Relaxed surfaces of Sc2BiTe (P63/mmc)

Miller indices refer to the conventional cell with roughly a = 4.2 Å, c = 13.8 Å. A slab's termination, or an adsorbate's site, needn't be the most stable one. Unless it was free, the lattice is the bulk crystal's, which may come from another functional.

A (10-10) slab (6 Bi, 12 Sc and 6 Te atoms), relaxed in r2SCAN+rVV10:
24
Lattice="4.1885 0 0 0 13.7341 0 0 0 26.991" pbc="T T F"
Te 2.094 10.301 7.597
Sc 0 8.639 8.911
Sc 0 11.962 8.911
Bi 2.094 0.136 9.666
Bi 2.094 6.731 9.666
Sc 0 1.562 11.141
Sc 0 5.305 11.141
Te 0 10.301 11.24
Te 2.094 3.434 12.216
Sc 2.094 8.514 12.301
Sc 2.094 12.088 12.301
Bi 0 0 13.496
Bi 0 6.867 13.496
Sc 2.094 1.647 14.69
Sc 2.094 5.221 14.69
Te 2.094 10.301 14.775
Te 0 3.434 15.751
Sc 0 8.429 15.85
Sc 0 12.172 15.85
Bi 2.094 7.003 17.325
Bi 2.094 13.598 17.325
Sc 0 1.772 18.08
Sc 0 5.095 18.08
Te 2.094 3.434 19.394

A (11-28) slab (16 Bi, 32 Sc and 16 Te atoms), relaxed in r2SCAN+rVV10:
64
Lattice="7.2546 0 0 0 21.6637 0 0 0 24.2665" pbc="T T F"
Bi 7.243 1.133 7.198
Bi 0.012 11.965 7.198
Te 2.204 6.53 7.331
Te 5.051 17.362 7.331
Sc 0.968 3.767 7.772
Sc 1.284 9.357 7.781
Sc 6.287 14.599 7.772
Sc 5.971 20.189 7.781
Bi 3.746 10.408 8.602
Bi 3.509 21.24 8.602
Te 5.87 4.922 8.772
Te 1.385 15.754 8.772
Sc 4.472 7.561 8.936
Sc 2.783 18.393 8.936
Sc 5.034 2.047 8.979
Sc 2.22 12.879 8.979
Sc 1.148 0.645 9.986
Sc 6.106 11.477 9.986
Sc 1.159 6.064 10.066
Bi 7.029 8.67 10.078
Sc 6.096 16.896 10.066
Bi 0.226 19.502 10.078
Te 2.465 3.299 10.164
Te 4.79 14.131 10.164
Sc 2.279 9.772 11.303
Sc 4.976 20.604 11.303
Sc 4.858 4.435 11.504
Sc 2.396 15.267 11.504
Te 6.117 1.688 11.611
Bi 3.532 7.097 11.559
Te 1.138 12.52 11.611
Bi 3.723 17.928 11.559
Te 2.489 0.036 12.655
Bi 0.096 5.459 12.708
Te 4.765 10.867 12.655
Bi 7.159 16.291 12.708
Sc 6.024 8.12 12.763
Sc 1.231 18.952 12.763
Sc 1.348 2.783 12.964
Sc 5.906 13.615 12.964
Te 1.163 9.256 14.103
Te 6.092 20.088 14.103
Bi 3.853 3.885 14.189
Sc 2.469 6.492 14.2
Bi 3.401 14.717 14.189
Sc 4.786 17.323 14.2
Sc 4.776 1.079 14.28
Sc 2.479 11.91 14.28
Sc 6.41 4.994 15.33
Sc 5.848 10.508 15.288
Sc 0.844 15.826 15.33
Sc 1.407 21.34 15.288
Te 5.012 7.633 15.494
Te 2.242 18.465 15.494
Bi 7.136 2.147 15.665
Bi 0.118 12.979 15.665
Sc 2.343 3.198 16.486
Sc 2.659 8.788 16.494
Sc 4.911 14.03 16.486
Sc 4.595 19.62 16.494
Te 1.424 6.025 16.935
Te 5.831 16.857 16.935
Bi 3.615 0.59 17.069
Bi 3.639 11.422 17.069

A (10-12) slab (8 Bi, 16 Sc and 8 Te atoms), relaxed in r2SCAN+rVV10:
32
Lattice="4.1885 0 0 0 15.5324 0 0 0 28.22" pbc="T T F"
Sc 0 9.172 8.206
Te 0 6.463 8.711
Bi 0 2.476 9.112
Bi 2.094 10.789 9.068
Sc 2.094 4.449 9.347
Te 0 14.052 9.798
Sc 2.094 0.532 9.866
Sc 2.094 7.796 10.506
Sc 0 11.337 11.067
Te 2.094 5.158 12.094
Sc 0 3.019 12.211
Bi 0 8.703 12.414
Bi 2.094 1.011 12.658
Sc 0 14.451 12.664
Te 2.094 12.333 12.988
Sc 0 6.189 13.975
Sc 2.094 9.629 14.245
Te 0 3.484 15.232
Sc 2.094 1.366 15.556
Bi 0 14.806 15.562
Bi 2.094 7.114 15.806
Sc 2.094 12.798 16.009
Te 0 10.659 16.126
Sc 2.094 4.48 17.153
Sc 0 8.021 17.714
Te 2.094 1.765 18.422
Sc 0 15.285 18.354
Sc 0 11.368 18.873
Bi 2.094 13.342 19.108
Bi 0 5.028 19.152
Te 2.094 9.355 19.509
Sc 2.094 6.645 20.014

A (20-21) slab (12 Bi, 24 Sc and 12 Te atoms), relaxed in r2SCAN+rVV10 with the first 22 atoms held:
48
Lattice="4.1885 0 0 2.0942 27.7067 0 0 0 28.1544" pbc="T T F"
Te 2.094 16.228 11.714
Sc 2.094 0.547 12.083
Sc 2.094 21.288 12.382
Sc 2.094 4.045 12.544
Bi 4.188 12.666 12.463
Sc 2.094 24.785 12.844
Te 2.094 9.104 13.213
Bi 4.188 19.474 13.362
Te 4.188 2.138 13.512
Sc 2.094 14.163 13.881
Sc 4.188 7.197 14.18
Sc 2.094 17.66 14.342
Bi 4.188 26.282 14.261
Sc 4.188 10.694 14.642
Te 2.094 22.72 15.011
Bi 2.094 5.383 15.16
Te 4.188 15.754 15.31
Sc 4.188 0.072 15.679
Sc 4.188 20.813 15.978
Sc 4.188 3.57 16.141
Bi 2.094 12.191 16.059
Sc 4.188 24.31 16.44
Te 2.094 23.656 7.947
Sc 4.188 11.834 8.271
Bi 2.094 13.689 8.508
Sc 4.188 21.824 9.026
Bi 2.094 19.832 9.547
Sc 4.188 25.149 9.462
Te 4.188 9.393 9.614
Sc 4.188 14.576 10.372
Bi 2.094 26.937 10.478
Sc 2.094 7.622 10.817
Sc 4.188 18.219 10.837
Sc 2.094 11.254 10.859
Bi 4.188 5.684 11.32
Te 4.188 23.181 11.535
Te 4.188 8.607 16.781
Te 2.094 1.678 16.986
Bi 2.094 19.125 17.197
Sc 4.188 13.798 17.338
Sc 2.094 6.739 17.619
Sc 4.188 17.149 17.778
Bi 2.094 25.637 18.045
Te 2.094 15.288 18.842
Bi 4.188 5.058 18.927
Sc 4.188 27.429 19.066
Sc 2.094 3.071 19.479
Te 4.188 1.231 20.566

A (10-14) slab (10 Bi, 20 Sc and 10 Te atoms), relaxed in r2SCAN+rVV10:
40
Lattice="4.1885 0 0 0 19.9786 0 0 0 26.5366" pbc="T T F"
Te 0 0.451 7.422
Sc 2.094 2.498 8.016
Bi 0 4.675 7.975
Bi 0 14.661 8
Sc 0 17.532 8.146
Sc 2.094 6.603 8.769
Te 0 8.868 8.947
Sc 0 11.902 8.952
Te 2.094 17.966 10.015
Sc 2.094 14.988 10.176
Sc 0 0.085 10.363
Bi 2.094 2.108 10.821
Bi 2.094 12.107 10.85
Sc 0 4.154 11.052
Sc 2.094 9.153 11.156
Te 2.094 6.202 11.587
Te 0 15.301 12.434
Sc 0 12.356 12.878
Sc 2.094 17.383 12.896
Bi 0 9.441 13.268
Bi 0 19.431 13.268
Sc 2.094 1.5 13.641
Sc 0 6.527 13.659
Te 0 3.582 14.102
Te 2.094 12.681 14.95
Sc 2.094 9.73 15.38
Sc 0 14.729 15.485
Bi 2.094 6.776 15.687
Bi 2.094 16.774 15.715
Sc 0 18.798 16.174
Sc 2.094 3.895 16.361
Te 2.094 0.917 16.522
Sc 0 6.981 17.585
Te 0 10.015 17.589
Sc 2.094 12.28 17.768
Sc 0 1.35 18.391
Bi 0 4.222 18.537
Sc 2.094 16.385 18.521
Bi 0 14.208 18.561
Te 0 18.432 19.114

A (10-11) slab (6 Bi, 12 Sc and 6 Te atoms), relaxed in r2SCAN+rVV10 with the first 9 atoms held:
24
Lattice="4.1885 0 0 2.0942 14.205 0 0 0 26.7243" pbc="T T F"
Sc 2.094 6.71 11.676
Sc 4.188 13.658 12.26
Bi 4.188 4.787 12.418
Sc 2.094 10.121 12.576
Sc 2.094 2.864 13.161
Te 4.188 0.85 13.88
Bi 4.188 11.426 14.172
Te 2.094 7.798 14.464
Sc 4.188 5.784 15.183
Te 2.094 9.571 7.584
Sc 4.188 7.607 8.427
Bi 2.094 5.574 8.722
Sc 4.188 10.869 9.259
Sc 4.188 3.751 9.81
Te 2.094 1.801 10.408
Bi 2.094 12.462 10.536
Te 4.188 8.675 11.079
Sc 2.094 12.656 15.917
Sc 4.188 9.256 16.001
Bi 2.094 4.015 16.2
Sc 4.188 2.028 16.439
Te 2.094 0.121 17.409
Bi 2.094 9.922 17.958
Sc 4.188 11.732 18.415

A (20-23) slab (14 Bi, 28 Sc and 14 Te atoms), relaxed in r2SCAN+rVV10 with the first 25 atoms held:
56
Lattice="4.1885 0 0 2.0942 29.5452 0 0 0 28.5827" pbc="T T F"
Bi 2.094 17.817 11.718
Sc 4.188 15.819 12.227
Te 2.094 6.459 12.421
Sc 4.188 23.094 12.508
Bi 4.188 10.097 12.561
Sc 2.094 26.644 12.614
Te 2.094 13.734 12.702
Sc 4.188 4.374 12.895
Bi 2.094 2.376 13.404
Sc 4.188 0.379 13.914
Te 4.188 20.564 14.107
Sc 4.188 7.654 14.195
Bi 2.094 24.201 14.248
Sc 2.094 11.204 14.3
Te 4.188 27.839 14.388
Sc 2.094 18.479 14.581
Bi 4.188 16.481 15.091
Sc 2.094 14.483 15.6
Te 4.188 5.123 15.793
Bi 2.094 8.761 15.934
Sc 2.094 21.758 15.881
Sc 4.188 25.308 15.987
Te 4.188 12.398 16.074
Sc 2.094 3.038 16.268
Bi 4.188 1.04 16.777
Sc 4.188 10.27 8.342
Te 4.188 7.564 9.007
Bi 2.094 12.032 8.983
Bi 4.188 3.545 9.809
Sc 2.094 5.552 9.758
Sc 2.094 24.274 9.932
Sc 2.094 1.634 10.7
Sc 2.094 9.047 10.677
Te 2.094 21.664 10.716
Bi 4.188 25.913 10.699
Sc 4.188 12.47 11.009
Te 2.094 29.206 11.044
Sc 4.188 19.74 11.441
Sc 4.188 28.65 17.32
Te 2.094 19.259 17.447
Sc 2.094 6.302 17.598
Te 2.094 26.595 17.638
Bi 4.188 22.748 17.737
Sc 4.188 9.898 17.76
Sc 4.188 17.283 17.781
Sc 4.188 13.397 18.7
Bi 2.094 15.391 18.682
Te 2.094 3.738 19.146
Sc 2.094 24.185 19.174
Sc 4.188 1.746 19.497
Bi 4.188 7.08 19.513
Te 2.094 11.413 19.46
Sc 2.094 8.771 20.214
Sc 2.094 27.306 20.416
Bi 4.188 29.362 20.378
Te 4.188 25.265 21.005
